Relaxed structures from a DFT study of Ir (Fm-3m); in shear on (111) along [1-10]

They can include metastable forms, forms that only their symmetry keeps from distorting, and reference structures, such as a clean host or a free molecule. Many lattices were held, and may come from another functional.

The crystal (Ir), relaxed in r2SCAN with its shear strain held at 1.4% and its other strains free:
{"group": "P-1", "cell": {"a": 2.704, "b": 2.715, "c": 2.718, "alpha": 119.9, "beta": 119.46, "gamma": 90.38}, "sites": [["Ir", "1a", 0, 0, 0]]}

The crystal (Ir), relaxed in r2SCAN with its shear strain held at 3.5% and its other strains free:
{"group": "P-1", "cell": {"a": 2.684, "b": 2.711, "c": 2.717, "alpha": 119.77, "beta": 118.6, "gamma": 90.97}, "sites": [["Ir", "1a", 0, 0, 0]]}

The crystal (Ir), relaxed in r2SCAN with its shear strain held at 7% and its other strains free:
{"group": "P-1", "cell": {"a": 2.658, "b": 2.705, "c": 2.716, "alpha": 119.58, "beta": 117.09, "gamma": 92.05}, "sites": [["Ir", "1a", 0, 0, 0]]}

The crystal (Ir), relaxed in r2SCAN with its shear strain held at 10.5% and its other strains free:
{"group": "P-1", "cell": {"a": 2.638, "b": 2.698, "c": 2.714, "alpha": 119.43, "beta": 115.47, "gamma": 93.21}, "sites": [["Ir", "1a", 0, 0, 0]]}

The crystal (Ir), relaxed in r2SCAN with its shear strain held at 17.5% and its other strains free:
{"group": "P-1", "cell": {"a": 2.628, "b": 2.688, "c": 2.709, "alpha": 60.34, "beta": 61.77, "gamma": 84.12}, "sites": [["Ir", "1a", 0, 0, 0]]}

The crystal (Ir), relaxed in r2SCAN with its shear strain held at 12.25% and its other strains free:
{"group": "P-1", "cell": {"a": 2.632, "b": 2.696, "c": 2.713, "alpha": 119.45, "beta": 114.59, "gamma": 93.84}, "sites": [["Ir", "1a", 0, 0, 0]]}

The crystal (Ir), relaxed in r2SCAN with its shear strain held at 15.75% and its other strains free:
{"group": "P-1", "cell": {"a": 2.627, "b": 2.691, "c": 2.712, "alpha": 119.62, "beta": 112.73, "gamma": 95.19}, "sites": [["Ir", "1a", 0, 0, 0]]}

The crystal (Ir), relaxed in r2SCAN with its shear strain held at 14% and its other strains free:
{"group": "P-1", "cell": {"a": 2.628, "b": 2.693, "c": 2.712, "alpha": 119.5, "beta": 113.68, "gamma": 94.5}, "sites": [["Ir", "1a", 0, 0, 0]]}

The crystal (Ir), relaxed in PBEsol with its shear strain held at 1.4% and its other strains free:
{"group": "P-1", "cell": {"a": 2.694, "b": 2.705, "c": 2.708, "alpha": 119.9, "beta": 119.46, "gamma": 90.38}, "sites": [["Ir", "1a", 0, 0, 0]]}

The crystal (Ir), relaxed in PBEsol with its shear strain held at 3.5% and its other strains free:
{"group": "P-1", "cell": {"a": 2.675, "b": 2.701, "c": 2.707, "alpha": 119.76, "beta": 118.61, "gamma": 90.98}, "sites": [["Ir", "1a", 0, 0, 0]]}

The crystal (Ir), relaxed in PBEsol with its shear strain held at 7% and its other strains free:
{"group": "P-1", "cell": {"a": 2.648, "b": 2.695, "c": 2.706, "alpha": 119.54, "beta": 117.09, "gamma": 92.07}, "sites": [["Ir", "1a", 0, 0, 0]]}

The crystal (Ir), relaxed in PBEsol with its shear strain held at 10.5% and its other strains free:
{"group": "P-1", "cell": {"a": 2.628, "b": 2.688, "c": 2.704, "alpha": 119.4, "beta": 115.48, "gamma": 93.21}, "sites": [["Ir", "1a", 0, 0, 0]]}

The crystal (Ir), relaxed in PBEsol with its shear strain held at 14% and its other strains free:
{"group": "P-1", "cell": {"a": 2.617, "b": 2.683, "c": 2.703, "alpha": 119.42, "beta": 113.73, "gamma": 94.47}, "sites": [["Ir", "1a", 0, 0, 0]]}

The crystal (Ir), relaxed in PBEsol with its shear strain held at 17.5% and its other strains free:
{"group": "P-1", "cell": {"a": 2.617, "b": 2.677, "c": 2.703, "alpha": 60.32, "beta": 61.77, "gamma": 84.14}, "sites": [["Ir", "1a", 0, 0, 0]]}

The crystal (Ir), relaxed in PBEsol with its shear strain held at 12.25% and its other strains free:
{"group": "P-1", "cell": {"a": 2.622, "b": 2.685, "c": 2.704, "alpha": 119.4, "beta": 114.62, "gamma": 93.84}, "sites": [["Ir", "1a", 0, 0, 0]]}

The crystal (Ir), relaxed in PBEsol with its shear strain held at 15.75% and its other strains free:
{"group": "P-1", "cell": {"a": 2.616, "b": 2.681, "c": 2.702, "alpha": 119.53, "beta": 112.79, "gamma": 95.17}, "sites": [["Ir", "1a", 0, 0, 0]]}

The crystal (Ir), relaxed in PBEsol with its shear strain held at 14.87% and its other strains free:
{"group": "P-1", "cell": {"a": 2.616, "b": 2.682, "c": 2.703, "alpha": 119.48, "beta": 113.26, "gamma": 94.83}, "sites": [["Ir", "1a", 0, 0, 0]]}

The crystal (Ir), relaxed in RPBE with its shear strain held at 1.4% and its other strains free:
{"group": "P-1", "cell": {"a": 2.733, "b": 2.745, "c": 2.747, "alpha": 119.9, "beta": 119.46, "gamma": 90.38}, "sites": [["Ir", "1a", 0, 0, 0]]}

The crystal (Ir), relaxed in RPBE with its shear strain held at 3.5% and its other strains free:
{"group": "P-1", "cell": {"a": 2.714, "b": 2.741, "c": 2.747, "alpha": 119.77, "beta": 118.61, "gamma": 90.96}, "sites": [["Ir", "1a", 0, 0, 0]]}

The crystal (Ir), relaxed in RPBE with its shear strain held at 7% and its other strains free:
{"group": "P-1", "cell": {"a": 2.687, "b": 2.734, "c": 2.746, "alpha": 119.58, "beta": 117.09, "gamma": 92.04}, "sites": [["Ir", "1a", 0, 0, 0]]}

The crystal (Ir), relaxed in RPBE with its shear strain held at 10.5% and its other strains free:
{"group": "P-1", "cell": {"a": 2.667, "b": 2.728, "c": 2.744, "alpha": 119.44, "beta": 115.47, "gamma": 93.2}, "sites": [["Ir", "1a", 0, 0, 0]]}

The crystal (Ir), relaxed in RPBE with its shear strain held at 17.5% and its other strains free:
{"group": "P-1", "cell": {"a": 2.657, "b": 2.718, "c": 2.739, "alpha": 60.36, "beta": 61.77, "gamma": 84.14}, "sites": [["Ir", "1a", 0, 0, 0]]}

The crystal (Ir), relaxed in RPBE with its shear strain held at 12.25% and its other strains free:
{"group": "P-1", "cell": {"a": 2.661, "b": 2.726, "c": 2.743, "alpha": 119.46, "beta": 114.59, "gamma": 93.84}, "sites": [["Ir", "1a", 0, 0, 0]]}

The crystal (Ir), relaxed in RPBE with its shear strain held at 15.75% and its other strains free:
{"group": "P-1", "cell": {"a": 2.656, "b": 2.721, "c": 2.742, "alpha": 119.63, "beta": 112.74, "gamma": 95.18}, "sites": [["Ir", "1a", 0, 0, 0]]}

The crystal (Ir), relaxed in RPBE with its shear strain held at 14% and its other strains free:
{"group": "P-1", "cell": {"a": 2.657, "b": 2.723, "c": 2.743, "alpha": 119.51, "beta": 113.68, "gamma": 94.49}, "sites": [["Ir", "1a", 0, 0, 0]]}
